Relaxed structures from a DFT study of the intrinsic stacking fault on (111) in a random zinc-blende In0.25Al0.75P alloy

They can include metastable forms and reference structures, such as a clean host or a free molecule. Learned potentials proposed many of the starting structures, and made any amorphous part.

The alloy (54 Al, 18 In and 72 P atoms), relaxed in r2SCAN:
144
Lattice="11.8373 -6.8343 0 0 13.6685 0 1.9729 1.139 19.3527" pbc="T T T"
Al 11.861 -2.253 0.374
Al 7.955 -2.248 0.358
Al 9.869 1.141 0.4
Al 1.957 1.16 0.404
Al 5.983 1.199 0.409
Al 7.891 4.536 0.442
Al 11.836 4.529 0.415
Al 3.912 4.575 0.387
Al 1.9 7.936 0.39
In 5.909 7.915 0.413
In 9.915 7.972 0.388
In 3.885 11.378 0.422
P 7.944 -2.444 2.706
P 11.968 -2.345 2.753
P 1.846 1.061 2.782
P 6.07 1.219 2.769
P 9.893 1.248 2.776
P 7.891 4.621 2.834
P 11.796 4.555 2.803
P 3.958 4.737 2.76
P 1.935 7.966 2.793
P 5.912 7.978 2.95
P 9.85 7.954 2.929
P 3.793 11.292 2.94
Al 11.807 -4.562 3.616
In 5.939 -1.189 3.574
In 9.907 -1.146 3.635
In 3.922 2.327 3.556
Al 11.851 2.306 3.606
Al 7.971 2.366 3.622
Al 1.975 5.722 3.619
Al 1.88 12.495 3.621
Al 5.935 5.723 3.658
Al 9.866 5.694 3.655
Al 3.897 9.037 3.657
Al 7.891 9.071 3.678
P 11.673 -4.454 5.988
P 11.87 2.276 6.011
P 8.068 2.38 6.019
P 1.939 5.689 6.036
P 5.947 5.691 6.048
P 3.942 8.931 6.026
P 1.851 12.46 5.984
P 6.037 -1.227 6.088
P 3.927 2.401 6.084
P 9.879 5.728 6.056
P 7.871 9.119 6.077
P 9.86 -1.117 6.172
In 5.991 1.166 6.848
Al 9.943 1.156 6.848
Al 3.949 4.632 6.824
Al 7.928 4.614 6.84
Al 1.957 7.946 6.83
Al 7.939 -2.308 6.928
Al 11.815 -2.259 6.862
In 1.868 1.157 6.87
Al 11.792 4.523 6.855
Al 5.935 7.947 6.853
Al 9.824 7.994 6.853
In 3.925 11.317 6.901
P 11.759 -2.364 9.245
P 10.027 1.065 9.229
P 4.048 4.625 9.191
P 7.91 4.702 9.231
P 2.004 8.103 9.212
P 7.895 -2.274 9.317
P 11.817 4.539 9.262
P 5.927 8.04 9.255
P 9.831 7.996 9.262
P 1.812 1.042 9.39
P 5.922 0.996 9.356
P 3.929 11.393 9.447
In 7.96 2.293 10.048
Al 9.895 5.741 10.027
Al 5.934 5.785 10.016
Al 11.767 -4.575 10.107
Al 9.879 -1.168 10.077
In 3.897 2.267 10.132
Al 11.883 2.286 10.055
In 1.958 5.726 10.111
Al 3.962 9.116 10.094
Al 7.892 9.141 10.072
Al 1.921 12.469 10.144
Al 5.929 -1.205 10.163
P 11.983 2.184 12.438
P 5.8 5.779 12.38
P 9.977 5.766 12.4
P 11.824 -4.533 12.489
P 9.901 -1.131 12.48
P 7.896 2.174 12.546
P 3.964 9.085 12.482
P 7.894 9.284 12.455
P 1.953 12.476 12.526
P 5.911 -1.145 12.553
P 3.794 2.188 12.656
P 1.967 5.661 12.653
Al 9.895 -3.387 13.273
Al 3.908 -0.078 13.325
Al 7.919 -0.052 13.284
Al 11.846 -0.017 13.326
In 5.871 3.443 13.343
In 9.941 3.404 13.328
Al 3.909 6.85 13.33
In 7.886 6.893 13.294
Al 11.879 6.876 13.268
Al 2.018 10.205 13.274
Al 5.888 10.255 13.287
Al 1.914 3.399 13.388
P 7.997 0.063 15.64
P 11.847 6.939 15.646
P 10.002 -3.478 15.652
P 3.848 -0.106 15.699
P 11.834 0.01 15.719
P 3.926 6.816 15.723
P 2.027 10.139 15.651
P 5.813 10.168 15.668
P 1.99 3.414 15.775
P 7.884 6.864 15.84
P 9.754 3.39 15.852
P 5.904 3.596 15.857
In 7.911 -2.315 16.462
Al 11.874 -2.26 16.499
Al 1.976 1.132 16.504
In 5.9 1.164 16.547
Al 1.973 7.934 16.521
Al 5.863 7.948 16.524
Al 9.888 7.969 16.485
Al 3.895 11.315 16.496
Al 9.894 1.136 16.562
Al 3.909 4.595 16.577
Al 7.881 4.619 16.635
In 11.862 4.575 16.559
P 9.899 7.837 18.847
P 11.877 -2.163 18.873
P 2.108 1.047 18.881
P 5.773 7.93 18.893
P 1.935 7.968 18.928
P 3.82 11.288 18.879
P 7.996 -2.224 18.972
P 9.879 1.161 18.957
P 3.929 4.561 18.967
P 7.885 4.599 19.013
P 5.948 1.278 19.083
P 11.835 4.556 19.09

The alloy (54 Al, 18 In and 72 P atoms), relaxed in r2SCAN:
144
Lattice="11.8373 -6.8343 0 0 13.6685 0 -1.9729 1.139 19.353" pbc="T T T"
In 9.913 -5.692 0.401
Al 7.946 -2.235 0.366
Al 9.861 1.141 0.399
Al 1.965 1.161 0.412
Al 5.975 1.191 0.39
Al 7.879 4.528 0.431
Al 0.02 4.589 0.376
Al 3.913 4.564 0.388
Al 1.907 7.939 0.387
In 5.895 7.91 0.414
Al 0.007 11.362 0.424
In 3.899 11.374 0.403
P 7.924 -2.415 2.719
P 6.063 1.204 2.746
P 1.878 1.066 2.795
P 9.879 1.245 2.774
P 0.131 4.502 2.754
P 7.867 4.601 2.816
P 3.966 4.72 2.765
P 1.953 7.972 2.788
P -0.022 11.384 2.816
P 9.851 7.96 2.948
P 3.818 11.291 2.915
P 5.888 7.972 2.951
In 5.923 -1.168 3.638
Al -0.004 2.278 3.604
In 3.959 2.324 3.609
Al 7.942 2.346 3.616
Al 1.993 5.727 3.603
Al 9.846 5.668 3.603
Al 0.014 9.115 3.586
Al 7.862 9.085 3.64
Al 1.92 12.491 3.61
In 9.903 -1.143 3.654
Al 5.93 5.72 3.668
Al 3.894 9.062 3.688
P 7.721 -4.453 6.009
P 7.927 2.276 6.018
P -0.012 2.416 5.97
P 9.758 5.606 5.97
P 2.003 5.704 6.01
P 0.01 8.945 5.971
P 2.069 12.453 5.966
P 5.933 5.722 6.066
P 3.914 9.101 6.083
P 5.917 -1.114 6.178
P 9.835 -1.143 6.201
P 4.112 2.377 6.154
In 2.003 1.149 6.838
Al 9.868 1.144 6.844
Al 0.031 4.618 6.831
Al 1.977 7.947 6.849
In 9.783 7.991 6.826
Al 7.851 -2.268 6.908
Al 6.01 1.15 6.881
Al 7.854 4.521 6.855
Al 3.973 4.634 6.861
Al 5.874 7.988 6.861
In 0 11.318 6.888
Al 3.967 11.37 6.879
P 9.905 1.283 9.223
P 0.122 4.605 9.197
P 3.963 4.715 9.249
P 7.804 -2.369 9.28
P 3.934 -2.267 9.282
P 1.962 0.986 9.346
P 6.092 1.061 9.255
P 7.872 4.542 9.262
P 1.971 8.037 9.252
P 5.882 7.999 9.267
P 9.709 7.879 9.357
P -0.011 11.394 9.434
In 4.006 2.291 10.028
Al 5.952 5.746 10.034
Al 1.987 5.788 10.029
Al 5.918 -1.173 10.084
In 9.861 -1.109 10.095
In -0.054 2.255 10.144
Al 7.944 2.293 10.068
Al 9.816 5.641 10.13
Al 0.021 9.124 10.104
Al 3.938 9.149 10.057
Al 7.826 9.083 10.108
Al 1.981 12.46 10.163
P 8.038 2.186 12.446
P 1.851 5.785 12.388
P 6.033 5.767 12.406
P 3.947 9.289 12.444
P 7.882 -4.54 12.49
P 5.949 -1.134 12.484
P 3.943 2.173 12.532
P 9.846 5.644 12.516
P 0.02 9.09 12.489
P 9.859 -1.173 12.644
P 1.963 12.523 12.553
P -0.156 2.187 12.663
Al 5.951 -3.392 13.27
Al 3.97 -0.05 13.283
Al 7.9 -0.02 13.321
In 1.924 3.444 13.338
In 5.988 3.402 13.322
Al 9.91 3.376 13.276
Al -0.042 6.853 13.333
In 3.942 6.9 13.292
Al 7.937 6.873 13.275
Al 1.945 10.256 13.29
Al -0.04 13.589 13.325
Al 9.803 -3.433 13.392
P 6.063 -3.481 15.649
P 4.051 0.063 15.636
P 7.892 0.009 15.717
P 9.922 3.308 15.652
P -0.021 6.817 15.725
P 7.906 6.939 15.653
P 1.872 10.167 15.67
P -0.1 13.562 15.699
P 9.881 -3.419 15.781
P 5.811 3.39 15.847
P 3.943 6.866 15.838
P 1.956 3.597 15.85
Al 7.927 -2.258 16.507
Al 9.865 1.102 16.523
In 1.953 1.164 16.536
Al 1.92 7.945 16.522
Al 5.946 7.969 16.492
Al 9.87 7.968 16.515
Al -0.047 11.315 16.495
In 3.973 11.352 16.457
Al 5.95 1.135 16.553
Al -0.037 4.595 16.579
Al 3.934 4.617 16.624
In 7.919 4.574 16.563
P 7.924 -2.158 18.884
P 9.825 1.14 18.93
P 5.93 1.163 18.945
P 5.951 7.839 18.856
P 1.822 7.919 18.89
P -0.122 11.29 18.876
P -1.838 14.719 18.896
P 4.059 -2.233 18.966
P -0.022 4.56 18.97
P 3.933 4.591 18.998
P 1.997 1.274 19.069
P 7.89 4.559 19.096

The alloy (54 Al, 18 In and 72 P atoms), relaxed in r2SCAN:
144
Lattice="11.8373 -6.8343 0 0 13.6685 0 0 -2.2781 19.3519" pbc="T T T"
In 9.922 -5.688 0.391
In 3.892 -2.282 0.443
Al 7.943 -2.243 0.373
Al 9.854 1.139 0.389
Al 1.959 1.17 0.396
Al 5.975 1.196 0.394
Al 7.884 4.528 0.434
Al 0.017 4.574 0.375
Al 3.918 4.562 0.377
Al 1.901 7.933 0.392
In 5.913 7.905 0.405
Al 0.003 11.367 0.431
P 7.929 -2.426 2.728
P 3.972 4.714 2.75
P 1.862 1.083 2.772
P 6.058 1.22 2.75
P 9.862 1.248 2.76
P 0.126 4.473 2.754
P 7.871 4.607 2.823
P 11.802 4.567 2.827
P 1.939 7.961 2.793
P 9.864 -5.697 2.933
P 5.921 7.967 2.939
P 3.811 -2.354 2.967
Al 1.894 -1.135 3.625
In 5.95 -1.148 3.647
In 9.914 -1.14 3.63
In 3.937 2.321 3.602
Al 11.828 2.29 3.566
Al 7.939 2.356 3.63
Al 1.988 5.695 3.58
Al 9.833 5.7 3.618
Al 3.912 9.041 3.63
Al 7.892 -4.593 3.667
Al 11.833 -4.572 3.658
Al 5.926 5.716 3.667
P 11.732 2.196 5.94
P 1.942 -1.002 5.987
P 7.913 2.318 6.04
P 1.984 5.524 5.967
P 9.695 5.777 5.991
P 4.039 9.007 5.983
P 11.812 -4.553 6.065
P 7.882 -4.526 6.059
P 3.977 2.285 6.149
P 5.899 5.679 6.067
P 9.9 -1.142 6.166
P 6.093 -1.041 6.184
Al 9.825 -5.675 6.828
In 3.97 -2.278 6.822
Al 1.971 1.202 6.838
In 11.748 4.564 6.838
Al 7.97 -2.296 6.903
Al 9.831 1.132 6.869
Al 5.972 1.216 6.89
Al 0.021 4.536 6.852
Al 3.955 4.551 6.869
Al 7.85 4.569 6.862
In 1.957 7.893 6.889
Al 5.959 7.947 6.86
P 9.776 -5.78 9.22
P 2.076 1.188 9.202
P 0.055 4.681 9.23
P 3.93 -2.433 9.336
P 8.059 -2.375 9.27
P 9.848 1.133 9.273
P 5.949 1.294 9.272
P 3.95 4.633 9.266
P 7.853 4.58 9.267
P 5.918 7.985 9.268
P 11.678 4.459 9.365
P 1.956 7.975 9.434
In 5.975 -1.137 10.032
Al 3.957 2.371 10.018
Al 7.899 -4.604 10.083
In 11.818 -4.538 10.104
In 1.917 -1.165 10.143
Al 9.923 -1.132 10.053
Al 11.79 2.225 10.142
Al 7.931 2.333 10.052
Al 1.996 5.707 10.114
Al 5.917 5.739 10.061
Al 9.796 5.679 10.089
Al 3.957 9.041 10.151
P 10.015 -1.232 12.438
P 3.822 2.365 12.381
P 8.008 2.353 12.418
P 5.921 5.875 12.447
P 7.926 -4.558 12.483
P 5.917 -1.248 12.536
P 11.822 2.227 12.525
P 1.993 5.675 12.496
P 9.854 5.719 12.477
P 3.939 9.103 12.544
P 11.828 -4.593 12.648
P 1.818 -1.233 12.663
Al 5.945 -3.472 13.279
Al 9.872 -3.436 13.321
In 3.898 0.026 13.337
In 7.965 -0.019 13.319
Al 1.931 3.435 13.33
In 5.91 3.483 13.29
Al 9.913 3.463 13.27
Al 0.044 6.792 13.282
Al 3.919 6.842 13.294
Al 7.924 6.858 13.275
Al 1.939 10.169 13.326
Al 11.775 -6.853 13.389
P 6.023 -3.354 15.634
P 9.88 3.527 15.646
P 9.862 -3.404 15.715
P 1.951 3.404 15.722
P 0.058 6.727 15.66
P 3.843 6.755 15.675
P 8.03 6.774 15.654
P 1.876 10.145 15.701
P 0.015 0 15.776
P 7.785 -0.027 15.844
P 3.929 0.182 15.849
P 5.913 3.453 15.836
Al 9.898 -5.673 16.5
In 3.928 -2.251 16.539
Al 11.835 -2.316 16.525
Al 3.892 4.531 16.523
Al 7.92 4.552 16.486
Al 1.927 7.901 16.508
In 5.941 7.94 16.469
Al 0.007 11.386 16.508
Al 7.919 -2.282 16.553
Al 1.935 1.182 16.57
Al 5.909 1.202 16.618
In 9.89 1.162 16.56
P 7.937 4.416 18.848
P 9.892 -5.575 18.875
P 7.896 -2.261 18.945
P 11.794 -2.287 18.933
P 3.799 4.505 18.893
P 1.853 7.874 18.895
P 0.138 11.299 18.885
P 6.02 -5.645 18.98
P 1.952 1.147 18.957
P 5.913 1.176 18.992
P 3.97 -2.14 19.073
P 9.865 1.141 19.093

The alloy (54 Al, 18 In and 72 P atoms), relaxed in r2SCAN:
144
Lattice="11.8373 -6.8343 0 0 13.6685 0 -1.9729 1.139 19.3512" pbc="T T T"
In 9.925 -5.696 0.413
Al 7.956 -2.251 0.365
Al 9.856 1.14 0.393
Al 1.961 1.17 0.395
Al 5.969 1.189 0.4
Al 7.88 4.525 0.439
Al 0.025 4.589 0.382
Al 3.912 4.571 0.389
Al 1.904 7.947 0.4
In 5.911 7.909 0.412
Al -0.003 11.364 0.413
In 3.898 11.372 0.412
P 7.946 -2.442 2.716
P 1.865 1.084 2.772
P 6.042 1.204 2.76
P 9.864 1.248 2.765
P 0.135 4.505 2.763
P 7.865 4.597 2.827
P 3.957 4.729 2.763
P 1.942 7.992 2.807
P -0.042 11.393 2.802
P 5.914 7.969 2.948
P 3.812 11.295 2.929
P 9.873 7.951 2.961
In 5.944 -1.187 3.6
In 9.907 -1.135 3.641
Al 0.001 2.286 3.631
In 3.931 2.332 3.605
Al 7.928 2.339 3.619
Al 1.989 5.744 3.601
Al 9.837 5.668 3.625
Al -0.015 9.137 3.58
Al 1.899 12.512 3.567
Al 5.925 5.717 3.661
Al 3.919 9.053 3.668
Al 7.895 9.061 3.661
P 1.955 12.534 5.9
P 7.861 2.256 6.015
P 0.007 2.438 6.006
P 9.727 5.598 5.999
P 1.985 5.771 6.001
P 4.067 9.037 6.038
P -0.135 9.054 5.959
P 7.923 9.086 6.043
P 6.069 -1.233 6.121
P 3.953 2.432 6.147
P 5.917 5.697 6.051
P 9.868 -1.124 6.181
Al 9.842 -3.404 6.829
Al 9.807 3.371 6.841
Al 1.958 3.535 6.828
Al 7.872 6.824 6.836
Al 0.009 6.85 6.824
In -0.066 13.69 6.834
In 3.984 -0.01 6.864
Al 7.908 0.022 6.882
Al 5.971 3.462 6.854
Al 3.97 6.819 6.861
In 1.957 10.199 6.853
Al 5.982 10.193 6.884
P 9.731 -3.472 9.187
P 9.889 3.39 9.247
P 6.069 3.51 9.236
P 1.937 3.57 9.198
P 7.932 6.836 9.24
P 0.088 6.932 9.202
P 7.754 0.084 9.253
P 3.989 6.862 9.27
P 5.918 10.23 9.282
P 3.912 -0.156 9.386
P 1.983 10.225 9.398
P 0.005 13.505 9.364
In 3.975 2.3 10.02
Al 5.97 5.744 10.029
Al 1.99 5.789 10.025
Al 5.918 -1.18 10.11
In 9.849 -1.105 10.087
In -0.041 2.253 10.115
Al 7.934 2.297 10.07
Al 9.84 5.636 10.087
Al 0.007 9.125 10.092
Al 3.967 9.122 10.093
Al 7.858 9.081 10.064
Al 1.96 12.455 10.185
P 1.852 5.793 12.392
P 6.028 5.767 12.408
P 7.902 -4.546 12.461
P 5.963 -1.146 12.51
P 3.927 2.175 12.53
P 8.028 2.185 12.454
P 9.847 5.642 12.489
P 0.004 9.103 12.485
P 3.961 9.287 12.477
P 9.861 -1.172 12.64
P -0.146 2.186 12.642
P 1.952 12.525 12.574
Al 5.974 -3.405 13.278
Al 3.971 -0.053 13.277
Al 7.906 -0.02 13.333
In 5.975 3.401 13.323
Al 9.897 3.383 13.275
In 1.919 3.454 13.347
Al -0.045 6.863 13.327
In 3.943 6.894 13.314
Al 7.941 6.87 13.257
Al 1.94 10.254 13.29
Al -0.049 13.591 13.323
Al 9.813 -3.434 13.375
P 4.05 0.063 15.632
P 7.906 6.939 15.637
P 6.072 -3.485 15.657
P 7.894 0.01 15.726
P 9.917 3.313 15.652
P -0.022 6.826 15.721
P 1.869 10.169 15.671
P -0.107 13.565 15.696
P 9.884 -3.419 15.765
P 5.803 3.387 15.848
P 1.952 3.598 15.857
P 3.941 6.867 15.857
Al 7.935 -2.26 16.507
Al 9.865 1.108 16.527
In 1.951 1.161 16.534
Al 1.916 7.951 16.53
Al 5.953 7.966 16.495
Al 9.865 7.971 16.506
Al -0.05 11.318 16.495
In 3.975 11.351 16.452
Al 5.946 1.132 16.558
Al -0.041 4.603 16.571
Al 3.931 4.615 16.632
In 7.912 4.577 16.555
P 7.936 -2.166 18.883
P 9.827 1.141 18.936
P 5.965 7.834 18.859
P 1.824 7.929 18.9
P -0.124 11.293 18.877
P -1.836 14.719 18.883
P 4.06 -2.232 18.963
P 5.925 1.154 18.951
P -0.02 4.568 18.96
P 3.932 4.59 19.007
P 1.995 1.272 19.068
P 7.885 4.555 19.086

The alloy (54 Al, 18 In and 72 P atoms), relaxed in r2SCAN:
144
Lattice="11.8373 -6.8343 0 0 13.6685 0 0 -2.2781 19.3492" pbc="T T T"
In 9.928 -5.695 0.411
In 3.898 -2.29 0.427
Al 7.95 -2.249 0.374
Al 9.851 1.142 0.395
Al 1.959 1.169 0.399
Al 5.971 1.187 0.404
Al 7.879 4.524 0.434
Al 0.026 4.59 0.37
Al 3.911 4.578 0.379
Al 1.9 7.947 0.399
In 5.915 7.907 0.418
Al -0.001 11.362 0.421
P 7.941 -2.443 2.727
P 0.142 4.503 2.747
P 1.863 1.078 2.778
P 6.046 1.194 2.765
P 9.858 1.247 2.767
P 7.863 4.591 2.821
P 11.8 4.551 2.814
P 3.958 4.741 2.75
P 1.939 7.988 2.804
P 3.82 -2.371 2.947
P 9.881 -5.72 2.959
P 5.925 7.964 2.953
Al 1.901 -1.161 3.589
In 5.951 -1.186 3.644
In 9.917 -1.141 3.623
Al 0.003 2.295 3.63
In 3.933 2.343 3.567
Al 7.923 2.34 3.631
Al 11.818 2.291 3.588
Al 1.986 5.742 3.602
Al 9.834 5.663 3.616
Al 7.908 -4.612 3.665
Al 5.927 5.711 3.664
Al 3.922 9.044 3.652
P 1.954 -1.138 5.928
P 7.941 -4.586 6.05
P 11.692 2.198 5.969
P 7.852 2.264 6.033
P 0.007 2.465 6.006
P 9.713 5.596 5.983
P 1.976 5.768 6.005
P 4.067 9.016 6.012
P 3.954 2.463 6.095
P 5.916 5.689 6.057
P 6.072 -1.226 6.179
P 9.881 -1.131 6.154
In 11.747 -6.79 6.788
In 3.976 0.049 6.845
Al 9.809 3.377 6.84
Al 1.973 3.533 6.834
Al 7.864 6.82 6.842
In 1.96 10.168 6.828
Al 5.979 -3.508 6.862
Al 9.844 -3.388 6.858
Al 7.955 0.028 6.887
Al 5.951 3.46 6.883
Al 0.005 6.829 6.858
Al 3.963 6.804 6.854
P 5.894 -3.585 9.24
P 9.725 -3.348 9.235
P 9.905 3.421 9.243
P 2.039 3.516 9.212
P 7.889 6.822 9.249
P 11.695 -6.872 9.302
P 8.035 0.107 9.261
P 5.968 3.453 9.286
P 0.034 6.821 9.259
P 3.957 6.802 9.258
P 3.913 0.139 9.36
P 1.979 10.083 9.361
In 5.97 -1.162 10.028
Al 9.908 -1.123 10.049
Al 3.958 2.392 10.046
Al 7.878 -4.596 10.078
In 11.81 -4.498 10.134
Al 11.814 2.225 10.097
Al 7.945 2.338 10.052
Al 1.996 5.721 10.069
Al 5.93 5.724 10.058
Al 9.807 5.663 10.078
Al 3.952 9.023 10.116
In 1.918 -1.187 10.163
P 10.008 -1.235 12.438
P 3.823 2.389 12.411
P 7.999 2.35 12.426
P 5.926 5.879 12.449
P 7.931 -4.559 12.484
P 5.912 -1.265 12.536
P 11.819 2.23 12.496
P 1.99 5.696 12.466
P 9.859 5.703 12.473
P 3.935 9.105 12.521
P 11.833 -4.579 12.674
P 1.82 -1.241 12.683
Al 5.943 -3.485 13.28
Al 9.869 -3.432 13.332
In 3.901 0.032 13.333
In 7.955 -0.025 13.321
Al 1.93 3.463 13.338
In 5.916 3.494 13.315
Al 9.912 3.453 13.269
Al 0.039 6.8 13.264
Al 3.918 6.847 13.278
Al 7.933 6.853 13.27
Al 1.935 10.161 13.322
Al 11.775 -6.853 13.386
P 6.019 -3.363 15.634
P 9.882 3.52 15.646
P 0.056 6.728 15.644
P 9.859 -3.407 15.725
P 1.951 3.414 15.728
P 3.843 6.756 15.661
P 8.038 6.769 15.651
P 1.874 10.138 15.696
P 0.016 -0.003 15.774
P 7.778 -0.033 15.846
P 3.929 0.179 15.847
P 5.915 3.453 15.857
Al 9.901 -5.677 16.507
In 3.924 -2.255 16.535
Al 11.833 -2.309 16.524
Al 3.891 4.54 16.527
Al 7.927 4.551 16.494
Al 1.925 7.896 16.498
In 5.945 7.931 16.462
Al 0.008 11.383 16.505
Al 7.914 -2.287 16.558
Al 1.935 1.184 16.565
Al 5.905 1.198 16.627
In 9.888 1.155 16.554
P 9.902 -5.58 18.884
P 11.795 -2.272 18.931
P 7.939 4.419 18.857
P 3.798 4.52 18.895
P 1.852 7.878 18.882
P 0.139 11.298 18.883
P 6.029 -5.649 18.972
P 7.895 -2.263 18.951
P 1.954 1.15 18.954
P 5.903 1.173 19.003
P 3.968 -2.142 19.07
P 9.859 1.14 19.085

The alloy (54 Al, 18 In and 72 P atoms), relaxed in r2SCAN:
144
Lattice="11.8373 -6.8343 0 0 13.6685 0 1.9729 1.139 19.3539" pbc="T T T"
Al 7.952 -2.254 0.365
Al 11.862 -2.247 0.371
Al 9.852 1.14 0.398
Al 1.958 1.168 0.388
Al 5.971 1.192 0.404
Al 7.882 4.522 0.443
Al 11.834 4.529 0.415
Al 3.909 4.575 0.39
Al 1.902 7.945 0.398
In 5.912 7.913 0.415
In 9.921 7.971 0.404
In 3.891 11.377 0.408
P 7.941 -2.445 2.715
P 11.978 -2.331 2.747
P 1.858 1.081 2.763
P 6.048 1.206 2.764
P 9.862 1.246 2.772
P 7.873 4.59 2.834
P 11.796 4.557 2.807
P 3.958 4.734 2.764
P 1.945 7.988 2.804
P 3.808 11.302 2.924
P 5.924 7.977 2.951
P 9.868 7.953 2.95
Al 11.83 -4.547 3.61
In 5.941 -1.185 3.598
In 9.911 -1.146 3.624
In 3.925 2.33 3.583
Al 7.93 2.334 3.647
Al 11.827 2.297 3.579
Al 1.984 5.741 3.611
Al 9.841 5.675 3.628
Al 1.895 12.515 3.576
Al 5.933 5.721 3.651
Al 3.922 9.06 3.654
Al 7.904 9.067 3.679
P 1.95 12.54 5.913
P 11.829 -4.39 5.977
P 11.707 2.209 5.956
P 9.734 5.62 6.003
P 5.923 5.704 6.033
P 1.967 5.761 6.02
P 4.068 9.046 6.017
P 6.06 -1.233 6.118
P 7.861 2.249 6.059
P 3.937 2.425 6.118
P 7.937 9.098 6.073
P 9.87 -1.147 6.156
Al 11.817 0.006 6.837
Al 9.829 3.39 6.824
Al 1.941 3.505 6.815
Al 5.935 3.469 6.83
Al 3.967 6.824 6.815
Al 7.87 6.833 6.85
In 11.778 6.887 6.849
In 1.96 10.196 6.846
Al 9.864 -3.402 6.882
In 3.984 -0.001 6.872
Al 7.922 -0.02 6.883
Al 5.979 10.195 6.884
P 11.714 0.082 9.222
P 1.83 3.379 9.177
P 10.012 3.508 9.209
P 5.908 3.558 9.197
P 4.02 6.913 9.196
P 9.865 -3.431 9.279
P 7.87 -0.141 9.256
P 7.935 6.865 9.262
P 5.932 10.214 9.282
P 3.947 -0.169 9.395
P 11.874 6.845 9.389
P 1.994 10.229 9.391
In 7.935 2.282 10.016
Al 5.936 5.783 10.01
Al 11.801 -4.558 10.099
Al 5.932 -1.222 10.126
Al 9.86 -1.164 10.07
In 3.906 2.264 10.098
Al 11.858 2.284 10.085
In 1.951 5.731 10.106
Al 9.896 5.732 10.055
Al 3.979 9.113 10.089
Al 7.904 9.13 10.069
Al 1.958 12.48 10.164
P 5.797 5.789 12.381
P 9.963 5.755 12.431
P 11.848 -4.532 12.488
P 5.913 -1.151 12.53
P 9.904 -1.139 12.48
P 7.873 2.162 12.523
P 11.962 2.181 12.467
P 3.969 9.099 12.483
P 7.904 9.285 12.459
P 1.962 12.481 12.547
P 3.796 2.189 12.631
P 1.967 5.669 12.653
Al 9.91 -3.395 13.271
Al 3.919 -0.074 13.319
Al 7.918 -0.062 13.271
Al 11.841 -0.022 13.336
In 5.865 3.449 13.335
In 9.91 3.391 13.341
Al 3.908 6.862 13.328
In 7.879 6.896 13.314
Al 11.878 6.874 13.269
Al 2.012 10.206 13.275
Al 5.896 10.257 13.286
Al 1.927 3.405 13.387
P 7.998 0.061 15.628
P 11.849 6.94 15.647
P 10.013 -3.482 15.652
P 3.855 -0.101 15.694
P 11.837 0.006 15.729
P 3.926 6.825 15.722
P 2.029 10.141 15.653
P 5.818 10.173 15.668
P 1.998 3.415 15.773
P 5.903 3.599 15.847
P 9.747 3.385 15.863
P 7.884 6.87 15.857
In 7.92 -2.316 16.457
Al 11.879 -2.264 16.507
Al 1.981 1.133 16.502
In 5.905 1.166 16.537
Al 1.973 7.938 16.528
Al 5.862 7.955 16.531
Al 9.895 7.969 16.497
Al 3.898 11.319 16.493
Al 9.89 1.128 16.564
Al 3.911 4.602 16.571
Al 7.876 4.619 16.637
In 11.861 4.574 16.556
P 11.877 -2.166 18.882
P 2.107 1.047 18.88
P 9.905 7.831 18.861
P 5.77 7.932 18.901
P 1.931 7.976 18.936
P 3.818 11.292 18.876
P 8 -2.23 18.966
P 9.868 1.152 18.957
P 3.927 4.568 18.958
P 7.876 4.593 19.012
P 5.943 1.277 19.07
P 11.831 4.554 19.089
